Relaxed surfaces of Sr2Cu6As5 (I4/mmm)

Miller indices refer to the conventional cell with roughly a = 4.2 Å, c = 26.5 Å. A slab's termination, or an adsorbate's site, needn't be the most stable one. Unless it was free, the lattice is the bulk crystal's, which may come from another functional.

A (107) slab (20 As, 24 Cu and 8 Sr atoms), relaxed in r2SCAN with the first 24 atoms held:
52
Lattice="4.2235 0 0 -2.1117 19.7056 0 0 0 25.7536" pbc="T T F"
Cu 0 5.004 10.782
As 2.112 10.76 10.924
Cu 0 16.52 11.072
As 0 2.565 11.209
Sr 0 8.349 11.383
As 0 14.065 11.48
Sr 2.112 0.076 11.578
As 2.112 5.859 11.752
Cu 0 11.61 11.889
As 2.112 17.37 12.037
Cu 2.112 3.42 12.179
Cu 2.112 14.936 12.468
Cu 2.112 10.026 13.286
Cu 0 1.836 13.575
As 2.112 7.591 13.717
Cu 0 13.351 13.864
As 2.112 19.103 14.002
Sr 0 5.181 14.176
As 0 10.897 14.273
Sr 0 16.613 14.371
As 2.112 2.691 14.545
Cu 0 8.442 14.682
As 2.112 14.202 14.83
Cu 2.112 0.252 14.971
As 2.112 13.705 8.015
As 0 5.582 8.389
Cu 0 7.931 8.511
Sr 0 11.46 8.534
Cu 2.112 15.969 8.607
As 0 17.141 8.651
Cu 0 19.517 8.681
Sr 2.112 3.327 8.79
As 2.112 9.08 8.86
Cu 0 14.622 8.888
As 0 0.894 9.033
Cu 2.112 6.582 9.247
Cu 2.112 18.212 9.629
Cu 2.112 13.25 10.402
Cu 2.112 11.712 15.352
Cu 2.112 6.75 16.125
Cu 2.112 18.38 16.507
As 2.112 4.362 16.72
Cu 0 10.34 16.866
As 2.112 15.881 16.893
Sr 0 1.93 16.964
Cu 0 5.445 17.073
As 0 7.821 17.103
Cu 2.112 8.993 17.146
Sr 0 13.501 17.219
Cu 0 17.031 17.243
As 0 19.38 17.365
As 2.112 11.257 17.738

A (105) slab (20 As, 24 Cu and 8 Sr atoms), relaxed in r2SCAN with the first 16 atoms held:
52
Lattice="4.2235 0 0 -2.1117 16.7715 0 0 0 28.5129" pbc="T T F"
As 0 0.125 12.618
As 2.112 3.477 12.616
As 0 6.829 12.614
Cu 2.112 1.124 13.428
Cu 0 4.5 13.445
Cu 0 11.198 13.436
Sr 0 14.596 13.471
As 0 8.864 14.263
As 2.112 12.202 14.25
Sr 2.112 6.47 15.041
Cu 2.112 3.17 15.085
Cu 2.112 9.868 15.077
Cu 2.112 16.566 15.068
As 2.112 0.818 15.897
As 0 4.17 15.895
As 2.112 14.237 15.899
As 0 14.245 7.766
Sr 2.112 11.833 8.42
Cu 2.112 14.82 8.615
Cu 2.112 8.385 9.055
As 0 9.516 9.145
As 2.112 6.018 9.169
As 0 2.561 9.272
Cu 0 4.894 9.58
Sr 2.112 0.322 9.857
Cu 2.112 3.575 10.009
Cu 0 7.274 10.166
Cu 0 13.786 10.175
As 0 11.463 10.965
As 2.112 14.888 11.017
Cu 2.112 5.839 11.616
Cu 0 2.434 11.687
Cu 2.112 12.527 11.783
Sr 2.112 9.195 11.871
Sr 0 11.871 16.642
Cu 0 8.539 16.73
Cu 0 1.861 16.826
Cu 0 15.227 16.897
As 0 6.178 17.496
As 2.112 9.603 17.548
Cu 2.112 7.28 18.338
Cu 2.112 13.792 18.346
Cu 2.112 0.719 18.504
Sr 2.112 3.973 18.656
Cu 2.112 16.172 18.933
As 0 1.734 19.241
As 0 15.048 19.344
As 2.112 11.55 19.368
Cu 0 12.681 19.458
Cu 0 6.246 19.898
Sr 0 9.233 20.093
As 2.112 6.821 20.746

A (001) slab (10 As, 12 Cu and 4 Sr atoms), relaxed in r2SCAN with the first 8 atoms held:
26
Lattice="5.9729 0 0 0 5.9729 0 0 0 28.4306" pbc="T T F"
Cu 1.493 1.493 12.869
Cu 4.48 1.493 12.869
Cu 1.493 4.48 12.869
Cu 4.48 4.48 12.869
As 2.986 0 14.156
As 0 2.986 14.156
Sr 0 0 15.406
Sr 2.986 2.986 15.406
Sr 0 0 7.922
As 2.986 0 8.907
As 0 2.986 8.917
Cu 1.56 1.555 10.184
Cu 4.413 1.555 10.184
Cu 1.56 4.418 10.184
Cu 4.413 4.418 10.184
As 0 0 11.503
As 2.986 2.986 11.568
As 2.986 0 16.687
As 0 2.986 16.715
Cu 1.542 1.443 18.033
Cu 4.431 1.443 18.033
Cu 1.542 4.53 18.033
Cu 4.431 4.53 18.033
As 0 0 19.327
As 2.986 2.986 19.321
Sr 0 2.986 20.337

A (1 1 10) slab (30 As, 36 Cu and 12 Sr atoms), relaxed in r2SCAN with the first 28 atoms held:
78
Lattice="5.9729 0 0 0 19.8184 0 0 0 27.0969" pbc="T T F"
Sr 2.986 2.1 11.543
Sr 0 10.102 11.627
As 0 3.001 12.574
Cu 1.493 4.976 12.567
Cu 4.48 4.976 12.567
As 0 6.951 12.559
As 2.986 10.923 12.569
Cu 1.493 12.894 12.557
Cu 4.48 12.894 12.557
As 2.986 14.885 12.567
Cu 1.493 16.876 12.577
Cu 4.48 16.876 12.577
As 2.986 18.847 12.564
Sr 0 19.669 13.506
Sr 2.986 7.851 13.591
As 2.986 0.751 14.538
Cu 1.493 2.726 14.53
Cu 4.48 2.726 14.53
As 2.986 4.701 14.523
As 0 8.673 14.533
Cu 1.493 10.644 14.52
Cu 4.48 10.644 14.52
As 0 12.635 14.53
Cu 1.493 14.626 14.54
Cu 4.48 14.626 14.54
As 0 16.597 14.528
Sr 2.986 17.418 15.47
Sr 0 5.601 15.554
Sr 0 14.567 7.796
As 2.986 15.13 8.371
As 2.986 19.179 8.413
As 0 7.34 8.514
As 2.986 3.494 8.567
As 0 11.46 8.604
Cu 1.764 1.431 8.958
Cu 4.209 1.431 8.958
Cu 1.218 9.345 8.995
Cu 4.755 9.345 8.995
Cu 1.783 17.114 9.051
Cu 4.189 17.114 9.051
Sr 0 4.343 9.335
Sr 2.986 12.18 9.591
As 0 1.163 10.511
Cu 1.416 7.146 10.485
Cu 4.557 7.146 10.485
Cu 1.648 15.028 10.511
Cu 4.325 15.028 10.511
Cu 1.607 19.124 10.475
Cu 4.366 19.124 10.475
As 2.986 5.201 10.559
As 2.986 9.093 10.566
As 0 13.171 10.607
As 0 17.078 10.599
As 0 2.501 16.538
As 2.986 10.442 16.498
As 2.986 14.349 16.49
As 0 18.427 16.531
Cu 1.57 0.555 16.612
Cu 4.402 0.555 16.612
As 2.986 6.539 16.586
Cu 1.38 8.396 16.622
Cu 4.593 8.396 16.622
Cu 1.339 12.492 16.586
Cu 4.634 12.492 16.586
Sr 0 15.34 17.506
Sr 2.986 3.358 17.762
Cu 1.203 10.406 18.046
Cu 4.77 10.406 18.046
Cu 1.222 6.271 18.139
Cu 4.751 6.271 18.139
Cu 1.768 18.175 18.102
Cu 4.205 18.175 18.102
As 0 4.208 18.53
As 2.986 16.06 18.493
As 2.986 0.362 18.583
As 0 8.341 18.684
As 0 12.389 18.726
Sr 2.986 12.953 19.301
